Relaxed structures from a DFT study of an adatom of O on free-standing monolayer GaTe

They can include metastable forms and reference structures, such as a clean host or a free molecule. Learned potentials proposed many of the starting structures, and made any amorphous part.

A slab (Ga72OTe72, charge +2), relaxed in r2SCAN+rVV10:
145
Lattice="24.3866 0 0 -12.1933 21.1194 0 0 0 21" pbc="T T F"
Te 12.177 2.346 7.938
Te 4.071 2.42 7.88
Te 8.12 2.353 7.934
Te 16.236 2.351 7.934
Te 20.311 2.385 7.945
Te 6.106 5.911 7.939
Te 10.152 5.873 7.939
Te 14.214 5.866 7.933
Te 18.285 5.874 7.936
Te -4.029 9.343 7.938
Te 16.261 9.374 7.926
Te -6.05 12.855 7.908
Te -2.004 12.884 7.948
Te 10.146 12.923 7.926
Te 14.249 12.883 7.886
Te -8.084 16.381 7.907
Te -4.039 16.402 7.942
Te -6.098 19.901 7.886
Te -2.055 19.936 7.945
Te 1.986 19.94 7.942
Te 6.035 19.94 7.931
Te 0.003 2.286 8.048
Te -2.011 5.827 7.98
Te 2.031 5.862 7.974
Te 0.019 9.37 7.964
Te 4.072 9.397 7.969
Te 8.136 9.416 7.958
Te 12.187 9.385 7.951
Te 2.047 12.904 7.965
Te 6.104 12.925 7.971
Te 0.016 16.414 7.95
Te 4.075 16.431 7.979
Te 8.147 16.455 7.988
Te -10.189 19.953 8.025
Te 10.125 19.988 7.989
Te 12.228 16.501 8.095
Ga 4.111 0.065 9.059
Ga -8.082 14.015 9.145
Ga 12.216 14.072 9.086
Ga 12.16 0.007 9.207
Ga 16.198 0.01 9.196
Ga 20.225 0.043 9.171
Ga 2.044 3.522 9.23
Ga 10.157 3.526 9.199
Ga 14.207 3.523 9.201
Ga 18.258 3.536 9.199
Ga 6.108 3.565 9.181
Ga 0.002 7.035 9.241
Ga 4.067 7.05 9.225
Ga 12.188 7.027 9.204
Ga 16.248 7.03 9.197
Ga 20.331 7.006 9.216
Ga 8.141 7.064 9.212
Ga -6.067 10.508 9.182
Ga -2.016 10.538 9.216
Ga 14.236 10.544 9.18
Ga 2.037 10.561 9.233
Ga 6.1 10.573 9.23
Ga 10.169 10.577 9.205
Ga -4.039 14.047 9.196
Ga 0.013 14.072 9.223
Ga 4.063 14.085 9.237
Ga 8.128 14.099 9.222
Ga -10.018 17.602 9.233
Ga -6.071 17.563 9.187
Ga -2.012 17.586 9.204
Ga 2.029 17.605 9.223
Ga 6.091 17.619 9.24
Ga -4.103 21.112 9.151
Ga 22.35 3.498 9.261
Ga 10.124 17.67 9.259
Ga 12.156 21.079 9.332
Ga 4.205 0.252 11.457
Ga 12.227 13.621 11.466
Ga 12.128 0.014 11.635
Ga 16.132 0.019 11.622
Ga 8.124 0.051 11.584
Ga 20.035 0.126 11.581
Ga 10.163 3.53 11.626
Ga 14.197 3.526 11.629
Ga 6.136 3.608 11.609
Ga 18.225 3.565 11.626
Ga 12.188 7.015 11.631
Ga 16.238 7.031 11.623
Ga 20.336 6.992 11.644
Ga 8.151 7.075 11.638
Ga -6.049 10.475 11.608
Ga -2.014 10.533 11.644
Ga 10.177 10.54 11.64
Ga 14.235 10.492 11.614
Ga 16.341 13.924 11.565
Ga -4.035 14.035 11.623
Ga 8.137 14.109 11.646
Ga -6.052 17.514 11.622
Ga -9.736 17.572 11.644
Ga -2.009 17.585 11.628
Ga 2.037 3.516 11.658
Ga 22.352 3.479 11.693
Ga 0.002 7.03 11.667
Ga 4.067 7.051 11.653
Ga 2.037 10.562 11.66
Ga 6.102 10.578 11.657
Ga 0.012 14.072 11.651
Ga 4.066 14.087 11.663
Ga 2.027 17.605 11.651
Ga 6.093 17.625 11.673
Ga 10.043 17.819 11.676
Ga 11.896 21.052 11.764
O 12.878 19.711 12.818
Te 4.136 2.428 12.91
Te 8.111 2.354 12.885
Te 12.169 2.351 12.904
Te 16.219 2.355 12.897
Te 20.246 2.397 12.923
Te -2.018 5.83 12.935
Te 2.039 5.855 12.925
Te 6.125 5.916 12.911
Te 10.154 5.867 12.907
Te 14.215 5.865 12.903
Te 18.265 5.886 12.909
Te -4.036 9.334 12.904
Te 0.012 9.376 12.926
Te 4.076 9.396 12.921
Te 8.148 9.42 12.921
Te 12.202 9.374 12.9
Te 16.269 9.378 12.893
Te -6.047 12.806 12.879
Te -2.017 12.883 12.907
Te 2.042 12.908 12.927
Te 6.123 12.931 12.923
Te 14.258 12.895 12.908
Te 10.197 12.955 12.936
Te -7.968 16.182 12.94
Te -4.025 16.391 12.891
Te 0.005 16.422 12.916
Te 4.07 16.436 12.924
Te -6.193 19.876 12.917
Te -2.121 19.938 12.895
Te 1.942 19.951 12.915
Te 5.949 19.977 12.918
Te 0.045 2.271 12.963
Te 8.175 16.445 12.953
Te 9.778 20.112 12.993
Te 12.378 17.73 13.12
Te -9.328 19.8 13.105

A slab (Ga72OTe72, charge +2), relaxed in r2SCAN+rVV10:
145
Lattice="24.3866 0 0 -12.1933 21.1194 0 0 0 21" pbc="T T F"
Te 14.205 5.876 7.842
Te 16.247 9.393 7.83
Te -6.075 12.89 7.82
Te -2.021 12.904 7.847
Te 2.038 12.903 7.844
Te -4.053 16.413 7.844
Te 0.008 16.416 7.841
Te 2.015 19.94 7.837
Te 6.073 19.95 7.833
Te 4.058 2.339 7.914
Te 8.11 2.349 7.879
Te 16.235 2.348 7.858
Te 20.303 2.346 7.884
Te 12.173 2.352 7.865
Te -2.033 5.85 7.929
Te 2.041 5.849 7.929
Te 6.096 5.867 7.878
Te 10.147 5.872 7.853
Te 18.263 5.873 7.87
Te -4.063 9.387 7.852
Te 0.013 9.387 7.89
Te 4.069 9.384 7.856
Te 8.125 9.387 7.878
Te 12.188 9.382 7.87
Te 6.09 12.907 7.906
Te 14.226 12.909 7.915
Te -8.109 16.418 7.887
Te 4.066 16.429 7.865
Te -6.111 19.932 7.876
Te -2.044 19.935 7.853
Te -0.006 2.288 8
Te 10.173 12.921 7.984
Te 8.139 16.461 7.969
Te 12.221 16.477 8.02
Te -10.182 19.953 7.966
Te 10.165 19.99 7.962
Ga 20.255 0.005 9.15
Ga 6.092 3.528 9.148
Ga 10.146 3.531 9.119
Ga 14.206 3.534 9.105
Ga 18.26 3.523 9.114
Ga 0.006 7.046 9.136
Ga 8.13 7.035 9.138
Ga 12.178 7.028 9.123
Ga 4.084 7.054 9.143
Ga 16.223 7.057 9.109
Ga 20.294 7.05 9.107
Ga 6.09 10.544 9.138
Ga 10.162 10.525 9.143
Ga 14.228 10.537 9.126
Ga -2.036 10.569 9.111
Ga 2.054 10.573 9.128
Ga 18.281 10.555 9.099
Ga -8.079 14.055 9.111
Ga -4.057 14.069 9.107
Ga 0.009 14.077 9.113
Ga 4.039 14.089 9.13
Ga -6.062 17.581 9.129
Ga -2.021 17.583 9.105
Ga 2.022 17.601 9.113
Ga 6.056 17.638 9.145
Ga -4.069 21.11 9.108
Ga -0.011 21.114 9.098
Ga 4.037 21.114 9.103
Ga 2.036 3.505 9.181
Ga 22.324 3.498 9.163
Ga 8.102 14.091 9.151
Ga 12.225 14.099 9.18
Ga -10.075 17.615 9.213
Ga 10.158 17.656 9.212
Ga -8.114 21.113 9.163
Ga 12.201 21.081 9.316
Ga 14.199 3.537 11.536
Ga 18.246 3.532 11.547
Ga 12.177 7.029 11.55
Ga 16.219 7.059 11.536
Ga 20.289 7.055 11.541
Ga 18.292 10.535 11.525
Ga -2.033 10.566 11.541
Ga -8.044 13.986 11.535
Ga -4.046 14.057 11.535
Ga 0.012 14.075 11.54
Ga -2.008 17.579 11.534
Ga 2.021 17.6 11.539
Ga -4.036 21.117 11.537
Ga -0.016 21.115 11.53
Ga 3.998 21.117 11.53
Ga 4.136 0.009 11.585
Ga 20.168 0.011 11.566
Ga 2.016 3.507 11.613
Ga 6.091 3.531 11.58
Ga 10.144 3.532 11.55
Ga 22.308 3.524 11.598
Ga 0.005 7.048 11.576
Ga 8.132 7.039 11.564
Ga 4.085 7.058 11.572
Ga 6.091 10.547 11.566
Ga 10.168 10.537 11.579
Ga 14.225 10.537 11.556
Ga 2.054 10.574 11.555
Ga 4.038 14.089 11.558
Ga 8.102 14.095 11.597
Ga 12.237 14.148 11.632
Ga -9.954 17.535 11.643
Ga -6.029 17.554 11.554
Ga 6.05 17.639 11.577
Ga 24.195 0.019 11.749
Ga 10.152 17.698 11.651
Te 8.125 2.336 12.807
Te 12.177 2.345 12.78
Te 16.218 2.348 12.784
Te 20.255 2.362 12.819
Te -2.065 5.894 12.777
Te 2.044 5.881 12.809
Te 6.103 5.877 12.838
Te 10.155 5.866 12.829
Te 14.21 5.872 12.811
Te 18.253 5.885 12.779
Te -4.066 9.385 12.79
Te 0.006 9.403 12.792
Te 4.064 9.394 12.844
Te 8.126 9.389 12.83
Te 12.199 9.372 12.823
Te 16.261 9.39 12.818
Te -6.042 12.843 12.822
Te -2.016 12.9 12.803
Te 2.028 12.906 12.831
Te 6.073 12.902 12.806
Te 10.172 12.923 12.771
Te 14.264 12.894 12.794
Te -7.981 16.272 12.846
Te -4.012 16.393 12.815
Te 0.011 16.415 12.808
Te 4.043 16.428 12.822
Te 8.106 16.448 12.802
Te 12.251 16.527 12.827
Te -6.028 19.905 12.828
Te -2.027 19.93 12.791
Te 1.991 19.945 12.803
Te 4.069 2.345 12.851
Te -0.049 2.422 12.879
Te 5.98 19.967 12.856
Te 9.918 20.002 12.922
O -11.444 20.214 13.033
Te -9.604 19.671 13.18

A slab (Ga72OTe72), relaxed in r2SCAN+rVV10:
145
Lattice="24.3866 0 0 -12.1933 21.1194 0 0 0 21" pbc="T T F"
Te -6.085 12.893 7.843
Te -2.03 19.939 7.846
Te 4.048 2.337 7.927
Te 8.11 2.353 7.879
Te 12.177 2.353 7.859
Te 16.243 2.353 7.859
Te 20.308 2.355 7.882
Te 2.027 5.843 7.909
Te -2.031 5.856 7.876
Te 6.088 5.859 7.903
Te 10.146 5.872 7.879
Te 14.209 5.875 7.861
Te 18.276 5.873 7.86
Te -4.059 9.377 7.851
Te 0.009 9.369 7.882
Te 4.068 9.377 7.889
Te 8.129 9.392 7.893
Te 12.181 9.395 7.88
Te 16.243 9.394 7.86
Te -2.019 12.894 7.861
Te 2.045 12.897 7.873
Te 6.108 12.909 7.89
Te 10.169 12.926 7.911
Te 14.207 12.917 7.883
Te -8.121 16.417 7.889
Te -4.05 16.415 7.857
Te 0.014 16.417 7.859
Te 4.081 16.425 7.883
Te 8.147 16.443 7.915
Te 12.201 16.455 7.945
Te -6.1 19.938 7.891
Te 2.027 19.943 7.85
Te 6.09 19.945 7.869
Te -0.012 2.297 8.008
Te -10.178 19.951 7.995
Te 10.182 19.981 8.003
Ga 12.191 0.001 9.108
Ga 16.244 0.004 9.115
Ga 10.149 3.522 9.131
Ga 14.21 3.526 9.117
Ga 18.27 3.53 9.126
Ga 8.121 7.043 9.15
Ga 12.182 7.045 9.133
Ga 16.244 7.047 9.118
Ga 20.315 7.035 9.119
Ga -2.031 10.547 9.122
Ga 18.293 10.548 9.107
Ga 2.035 10.554 9.14
Ga 6.095 10.562 9.149
Ga 14.217 10.566 9.133
Ga -4.056 14.065 9.113
Ga 0.01 14.072 9.123
Ga 4.069 14.077 9.141
Ga 16.272 14.051 9.114
Ga -6.075 17.581 9.128
Ga -2.018 17.595 9.112
Ga 2.039 17.602 9.122
Ga -4.05 21.117 9.114
Ga 20.277 0.023 9.165
Ga 2.024 3.515 9.203
Ga 6.086 3.514 9.167
Ga 22.32 3.53 9.173
Ga -0.008 7.027 9.154
Ga 4.056 7.034 9.159
Ga 10.159 10.57 9.153
Ga 8.129 14.09 9.163
Ga 12.197 14.1 9.18
Ga -10.127 17.583 9.197
Ga 6.101 17.612 9.154
Ga 10.159 17.615 9.21
Ga -8.109 21.113 9.184
Ga -12.174 21.098 9.344
Ga 8.188 0.003 11.536
Ga 12.192 0.002 11.534
Ga 16.211 0.007 11.54
Ga 14.205 3.53 11.543
Ga 16.238 7.05 11.544
Ga 20.303 7.052 11.545
Ga -2.03 10.547 11.548
Ga 18.299 10.537 11.532
Ga 16.298 13.994 11.535
Ga -4.046 14.055 11.54
Ga 0.011 14.071 11.548
Ga -2.005 17.592 11.539
Ga 2.039 17.601 11.548
Ga 20.202 0.028 11.584
Ga 1.997 3.517 11.626
Ga 6.079 3.51 11.595
Ga 10.149 3.523 11.557
Ga 18.255 3.539 11.553
Ga 22.29 3.574 11.593
Ga -0.012 7.032 11.582
Ga 4.056 7.039 11.585
Ga 8.122 7.043 11.576
Ga 12.181 7.045 11.559
Ga 2.035 10.556 11.566
Ga 6.095 10.562 11.575
Ga 10.163 10.576 11.58
Ga 14.215 10.565 11.559
Ga 4.067 14.077 11.566
Ga 8.126 14.088 11.589
Ga 12.204 14.125 11.608
Ga -10.046 17.51 11.62
Ga -6.04 17.557 11.552
Ga 6.094 17.613 11.582
Ga 10.146 17.644 11.634
Ga -8.033 21.115 11.606
Ga 24.223 0.058 11.783
Te 8.13 2.333 12.825
Te 12.182 2.344 12.803
Te 16.226 2.354 12.803
Te 20.262 2.377 12.841
Te -2.075 5.912 12.843
Te 6.093 5.865 12.841
Te 10.156 5.865 12.824
Te 14.214 5.871 12.809
Te 18.266 5.886 12.806
Te -4.069 9.386 12.808
Te -0.001 9.387 12.821
Te 4.064 9.389 12.835
Te 8.129 9.393 12.834
Te 12.192 9.387 12.826
Te 16.255 9.394 12.803
Te -6.061 12.861 12.808
Te -2.019 12.893 12.804
Te 2.034 12.903 12.822
Te 6.094 12.906 12.837
Te 10.168 12.924 12.846
Te 14.24 12.907 12.829
Te -8.016 16.301 12.831
Te -4.015 16.396 12.808
Te 0.015 16.418 12.805
Te 4.059 16.425 12.82
Te -5.986 19.907 12.823
Te -2.005 19.935 12.807
Te 2.007 19.948 12.807
Te 6.004 19.958 12.842
Te 4.049 2.331 12.875
Te -0.086 2.467 12.897
Te 2.028 5.878 12.857
Te 8.117 16.425 12.858
Te 12.221 16.484 12.877
Te 9.954 19.97 12.901
O -11.338 20.438 13.132
Te -9.599 19.632 13.157

A slab (Ga72OTe72), relaxed in r2SCAN+rVV10:
145
Lattice="24.3866 0 0 -12.1933 21.1194 0 0 0 21" pbc="T T F"
Te 0.016 2.36 7.249
Te 20.334 2.362 7.247
Te 8.128 16.41 7.249
Te 12.221 16.41 7.25
Te 6.093 19.933 7.247
Te 4.076 2.341 7.288
Te 8.143 2.342 7.278
Te 12.208 2.342 7.278
Te 16.275 2.34 7.289
Te -2.018 5.858 7.288
Te 2.049 5.863 7.281
Te 6.111 5.862 7.278
Te 10.175 5.861 7.279
Te 14.24 5.861 7.278
Te 18.302 5.863 7.281
Te -4.049 9.381 7.279
Te 0.014 9.381 7.279
Te 4.078 9.382 7.279
Te 8.143 9.381 7.278
Te 12.207 9.381 7.278
Te 16.273 9.381 7.278
Te -6.082 12.901 7.278
Te -2.017 12.901 7.279
Te 2.047 12.901 7.279
Te 6.111 12.898 7.281
Te 10.175 12.904 7.288
Te 14.24 12.898 7.28
Te -8.117 16.422 7.286
Te -4.049 16.421 7.278
Te 0.015 16.421 7.279
Te 4.082 16.422 7.288
Te -10.131 19.935 7.25
Te -6.08 19.943 7.281
Te -2.017 19.941 7.278
Te 2.044 19.942 7.281
Te 10.175 19.941 7.338
Ga 0.057 0.022 8.511
Ga 20.289 0.023 8.506
Ga -2.019 3.504 8.536
Ga 2.04 3.517 8.541
Ga 6.113 3.516 8.539
Ga 10.176 3.515 8.538
Ga 14.239 3.515 8.54
Ga 18.311 3.517 8.541
Ga -4.052 7.035 8.54
Ga 0.017 7.036 8.54
Ga 4.081 7.036 8.539
Ga 8.143 7.035 8.537
Ga 12.208 7.034 8.538
Ga 16.27 7.036 8.539
Ga -6.082 10.554 8.538
Ga -2.018 10.554 8.539
Ga 2.046 10.555 8.539
Ga 6.111 10.552 8.539
Ga 10.175 10.553 8.538
Ga 14.24 10.551 8.538
Ga -8.114 14.071 8.537
Ga -4.05 14.074 8.537
Ga 0.015 14.074 8.539
Ga 4.079 14.072 8.54
Ga 8.138 14.079 8.541
Ga 12.212 14.078 8.539
Ga 10.173 17.543 8.512
Ga -10.156 17.599 8.534
Ga -6.079 17.595 8.538
Ga -2.017 17.594 8.538
Ga 2.045 17.596 8.54
Ga 6.12 17.6 8.536
Ga -8.116 21.109 8.54
Ga -4.047 21.116 8.538
Ga 0.013 21.116 8.539
Ga 4.08 21.108 8.541
Ga 0.137 0.07 10.936
Ga 20.208 0.07 10.928
Ga 10.172 17.45 10.936
Ga -2.019 3.499 10.967
Ga 2.037 3.518 10.97
Ga 6.111 3.515 10.964
Ga 10.176 3.515 10.964
Ga 14.24 3.515 10.965
Ga 18.314 3.517 10.971
Ga -4.052 7.035 10.966
Ga 0.016 7.035 10.966
Ga 4.081 7.037 10.965
Ga 8.143 7.035 10.964
Ga 12.208 7.034 10.964
Ga 16.27 7.036 10.965
Ga -6.082 10.554 10.965
Ga -2.017 10.554 10.965
Ga 2.046 10.555 10.966
Ga 6.11 10.552 10.965
Ga 10.175 10.554 10.964
Ga 14.24 10.551 10.964
Ga -8.115 14.071 10.963
Ga -4.05 14.074 10.963
Ga 0.015 14.074 10.965
Ga 4.079 14.073 10.965
Ga 8.135 14.081 10.97
Ga 12.214 14.078 10.968
Ga -10.159 17.601 10.964
Ga -6.08 17.596 10.963
Ga -2.017 17.594 10.965
Ga 2.046 17.596 10.965
Ga 6.124 17.603 10.967
Ga -8.115 21.106 10.969
Ga -4.047 21.116 10.964
Ga 0.012 21.116 10.965
Ga 4.081 21.105 10.97
Te 10.17 19.944 11.919
Te 4.076 2.34 12.217
Te 8.143 2.342 12.223
Te 12.207 2.342 12.224
Te 16.275 2.34 12.218
Te -2.018 5.854 12.216
Te 2.05 5.865 12.225
Te 6.112 5.861 12.224
Te 10.175 5.861 12.222
Te 14.239 5.861 12.224
Te 18.301 5.865 12.225
Te -4.049 9.381 12.225
Te 0.014 9.381 12.225
Te 4.079 9.381 12.225
Te 8.144 9.381 12.224
Te 12.207 9.381 12.223
Te 16.272 9.382 12.224
Te -6.082 12.902 12.223
Te -2.018 12.901 12.223
Te 2.046 12.902 12.225
Te 6.109 12.896 12.225
Te 10.175 12.904 12.217
Te 14.242 12.896 12.223
Te -8.12 16.424 12.212
Te -4.051 16.42 12.223
Te 0.015 16.42 12.225
Te 4.085 16.425 12.216
Te -6.077 19.941 12.223
Te -2.018 19.941 12.224
Te 2.042 19.942 12.224
Te 0.015 2.355 12.259
Te 20.335 2.352 12.258
Te 8.132 16.413 12.259
Te 12.218 16.413 12.254
Te -10.136 19.936 12.254
Te 6.101 19.937 12.258
O 10.149 19.958 13.753

A slab (Ga72OTe72, charge +1, net moment 1 μB), relaxed in r2SCAN+rVV10:
145
Lattice="24.3866 0 0 -12.1933 21.1194 0 0 0 21" pbc="T T F"
Te 8.14 2.347 7.333
Te 12.192 2.344 7.317
Te 16.259 2.344 7.329
Te -0.006 2.367 7.31
Te 20.319 2.369 7.267
Te -2.032 5.872 7.311
Te 2.036 5.882 7.336
Te 6.104 5.875 7.333
Te 10.16 5.865 7.318
Te 14.224 5.864 7.333
Te 18.293 5.871 7.321
Te -4.058 9.391 7.312
Te 0.002 9.393 7.317
Te 4.066 9.391 7.322
Te 8.127 9.386 7.317
Te 12.191 9.386 7.333
Te 16.265 9.39 7.331
Te -6.089 12.909 7.313
Te -2.028 12.908 7.315
Te 2.033 12.907 7.319
Te 6.093 12.898 7.315
Te 10.161 12.908 7.329
Te 14.232 12.905 7.321
Te -8.123 16.422 7.312
Te -4.057 16.424 7.317
Te 0.001 16.425 7.319
Te 4.063 16.424 7.319
Te 8.111 16.408 7.277
Te 12.212 16.411 7.267
Te -10.145 19.929 7.309
Te -6.081 19.94 7.336
Te -2.027 19.943 7.321
Te 2.024 19.945 7.315
Te 6.073 19.937 7.277
Te 4.071 2.349 7.368
Te 10.15 19.938 7.352
Ga 0.021 0.01 8.526
Ga 20.269 0.029 8.519
Ga 10.161 17.537 8.52
Ga 8.146 -0.002 8.587
Ga 12.194 0 8.585
Ga 2.02 3.535 8.574
Ga 6.119 3.532 8.585
Ga 10.174 3.525 8.588
Ga 14.222 3.513 8.579
Ga 18.299 3.522 8.569
Ga 22.334 3.527 8.566
Ga 8.141 7.047 8.588
Ga 12.189 7.036 8.581
Ga 16.261 7.041 8.575
Ga -4.061 7.05 8.575
Ga -0.009 7.054 8.579
Ga 4.073 7.053 8.586
Ga -6.082 10.567 8.576
Ga -2.029 10.566 8.579
Ga 2.032 10.564 8.583
Ga 6.099 10.559 8.585
Ga 10.154 10.559 8.58
Ga 14.228 10.561 8.576
Ga -8.118 14.077 8.575
Ga -4.057 14.078 8.58
Ga 0.001 14.08 8.581
Ga 4.066 14.076 8.578
Ga 8.118 14.078 8.573
Ga 12.2 14.084 8.57
Ga -6.089 17.583 8.58
Ga -2.028 17.596 8.584
Ga 2.03 17.6 8.578
Ga 6.102 17.601 8.561
Ga 14.222 17.576 8.566
Ga -8.121 21.099 8.574
Ga 4.059 21.108 8.572
Ga 20.172 0.094 10.942
Ga 10.169 17.42 10.944
Ga 8.152 0 11.015
Ga 12.197 0 11.011
Ga 0.137 0.077 10.954
Ga 2.027 3.544 11.009
Ga 6.126 3.536 11.017
Ga 10.177 3.526 11.015
Ga 14.223 3.512 11.007
Ga 18.299 3.524 11.001
Ga 22.338 3.523 10.995
Ga -4.061 7.048 11.001
Ga 8.143 7.05 11.015
Ga 12.188 7.036 11.011
Ga 16.259 7.04 11.005
Ga -0.009 7.054 11.006
Ga 4.077 7.058 11.015
Ga -6.083 10.567 11.005
Ga -2.029 10.566 11.006
Ga 2.033 10.565 11.011
Ga 6.1 10.562 11.011
Ga 10.154 10.561 11.008
Ga 14.227 10.56 11.006
Ga -8.119 14.077 11.001
Ga -4.057 14.078 11.006
Ga 0.002 14.08 11.008
Ga 4.067 14.079 11.005
Ga 8.116 14.08 11.003
Ga 12.203 14.083 11.002
Ga -6.088 17.584 11.007
Ga -2.026 17.596 11.011
Ga 2.033 17.6 11.005
Ga 6.108 17.605 10.991
Ga 14.221 17.582 10.995
Ga -8.11 21.1 11.01
Ga 4.059 21.106 11.002
Te 10.142 19.935 11.897
Te 4.066 2.347 12.22
Te 16.267 2.341 12.246
Te 16.265 9.389 12.25
Te 10.162 12.916 12.248
Te 8.142 2.347 12.27
Te 12.199 2.344 12.278
Te -0.008 2.358 12.263
Te 20.321 2.357 12.293
Te -2.034 5.862 12.262
Te 2.033 5.882 12.255
Te 6.105 5.877 12.27
Te 10.165 5.868 12.282
Te 14.228 5.864 12.253
Te 18.294 5.869 12.254
Te -4.058 9.388 12.268
Te -0.001 9.392 12.271
Te 4.066 9.396 12.275
Te 8.13 9.391 12.278
Te 12.193 9.389 12.254
Te -6.092 12.909 12.268
Te -2.029 12.907 12.271
Te 2.035 12.911 12.27
Te 6.096 12.906 12.27
Te 14.231 12.907 12.256
Te -8.133 16.425 12.263
Te -4.059 16.422 12.272
Te 0.007 16.425 12.27
Te 4.078 16.433 12.252
Te 8.124 16.422 12.281
Te 12.203 16.419 12.294
Te -10.154 19.932 12.265
Te -6.082 19.937 12.256
Te -2.023 19.942 12.277
Te 2.032 19.944 12.269
Te 6.091 19.943 12.28
O 10.141 19.939 13.733

A slab (Ga72OTe72, charge +1, net moment 1 μB), relaxed in HSE06:
145
Lattice="24.5458 0 0 -12.2729 21.2573 0 0 0 21" pbc="T T F"
Te 12.258 2.369 7.843
Te 16.35 2.375 7.839
Te 14.306 5.912 7.843
Te 18.399 5.913 7.843
Te -4.083 9.443 7.835
Te 16.358 9.454 7.841
Te -6.118 12.981 7.828
Te -2.031 12.98 7.844
Te -4.075 16.525 7.845
Te 0.009 16.527 7.839
Te -2.043 20.072 7.834
Te 2.036 20.08 7.829
Te 4.079 2.352 7.917
Te 8.166 2.367 7.867
Te 20.445 2.378 7.862
Te -2.042 5.901 7.859
Te 2.044 5.882 7.894
Te 6.128 5.892 7.883
Te 10.218 5.904 7.858
Te 0.01 9.432 7.863
Te 4.089 9.43 7.867
Te 8.182 9.436 7.881
Te 12.275 9.445 7.863
Te 2.049 12.979 7.853
Te 6.134 12.984 7.923
Te 14.323 12.997 7.877
Te -8.162 16.532 7.873
Te 4.092 16.539 7.875
Te -6.136 20.071 7.879
Te 6.126 20.095 7.858
Te -0.008 2.326 7.979
Te 10.25 12.997 7.962
Te 8.201 16.566 7.984
Te 12.305 16.571 7.972
Te -10.24 20.094 7.99
Te 10.254 20.131 7.994
Ga 8.199 -0.001 9.099
Ga 12.267 0.006 9.088
Ga 16.334 0.021 9.094
Ga 20.409 0.043 9.144
Ga 6.13 3.535 9.149
Ga 10.219 3.541 9.112
Ga 14.304 3.55 9.096
Ga 18.389 3.558 9.104
Ga 22.472 3.562 9.149
Ga -0.005 7.075 9.131
Ga 4.086 7.071 9.138
Ga 8.178 7.062 9.129
Ga 12.267 7.074 9.112
Ga 16.354 7.09 9.096
Ga 20.45 7.086 9.097
Ga -6.128 10.62 9.087
Ga -2.042 10.619 9.1
Ga 2.045 10.619 9.118
Ga 6.128 10.591 9.127
Ga 10.235 10.588 9.13
Ga 14.325 10.621 9.114
Ga -8.145 14.156 9.099
Ga -4.077 14.161 9.094
Ga 0.002 14.17 9.101
Ga 4.061 14.178 9.117
Ga 8.178 14.17 9.128
Ga -6.104 17.703 9.115
Ga -2.033 17.715 9.094
Ga 2.028 17.733 9.1
Ga 6.101 17.759 9.129
Ga 4.123 0 9.172
Ga 2.042 3.54 9.183
Ga 12.318 14.189 9.157
Ga -10.153 17.722 9.19
Ga 10.257 17.766 9.19
Ga 0.027 0.011 9.324
Ga 8.246 0.004 11.549
Ga 12.271 0.006 11.541
Ga 16.305 0.023 11.546
Ga 14.299 3.552 11.549
Ga 16.35 7.092 11.549
Ga 20.438 7.102 11.549
Ga -6.121 10.607 11.539
Ga -8.115 14.098 11.547
Ga -4.065 14.15 11.548
Ga -2.018 17.711 11.547
Ga 4.211 -0.002 11.621
Ga 20.339 0.047 11.59
Ga 2.017 3.545 11.634
Ga 6.125 3.531 11.604
Ga 10.22 3.542 11.565
Ga 18.376 3.566 11.557
Ga 22.442 3.607 11.596
Ga -0.009 7.081 11.586
Ga 4.087 7.077 11.591
Ga 8.179 7.062 11.582
Ga 12.267 7.074 11.564
Ga -2.041 10.619 11.553
Ga 2.044 10.621 11.57
Ga 6.128 10.593 11.582
Ga 10.238 10.593 11.588
Ga 14.324 10.619 11.567
Ga 0.004 14.169 11.554
Ga 4.059 14.178 11.573
Ga 8.176 14.171 11.615
Ga 12.325 14.212 11.624
Ga -10.064 17.636 11.64
Ga -6.066 17.678 11.566
Ga 2.028 17.732 11.553
Ga 6.094 17.76 11.592
Ga 10.246 17.797 11.657
Ga 24.395 0.097 11.788
Te 8.189 2.349 12.829
Te 12.266 2.361 12.806
Te 16.334 2.375 12.807
Te 20.399 2.401 12.843
Te 6.134 5.901 12.848
Te 10.229 5.898 12.831
Te 14.313 5.908 12.811
Te 18.39 5.925 12.805
Te -2.086 5.957 12.842
Te -4.091 9.449 12.808
Te 4.085 9.444 12.841
Te 8.182 9.436 12.831
Te 12.286 9.436 12.83
Te 0 9.45 12.823
Te 16.371 9.451 12.808
Te -6.091 12.944 12.814
Te -2.028 12.978 12.808
Te 2.039 12.984 12.825
Te 6.119 12.98 12.789
Te 10.248 12.992 12.784
Te 14.357 12.983 12.826
Te -4.034 16.503 12.814
Te 0.012 16.527 12.812
Te 4.07 16.539 12.813
Te 8.17 16.552 12.781
Te -6.017 20.036 12.838
Te -2.013 20.067 12.812
Te 2.021 20.085 12.814
Te 6.044 20.109 12.839
Te 4.083 2.351 12.878
Te -0.084 2.504 12.91
Te 2.044 5.921 12.857
Te -8.048 16.409 12.854
Te 12.322 16.59 12.851
Te 10.031 20.127 12.901
O -11.387 20.571 13.09
Te -9.656 19.778 13.172
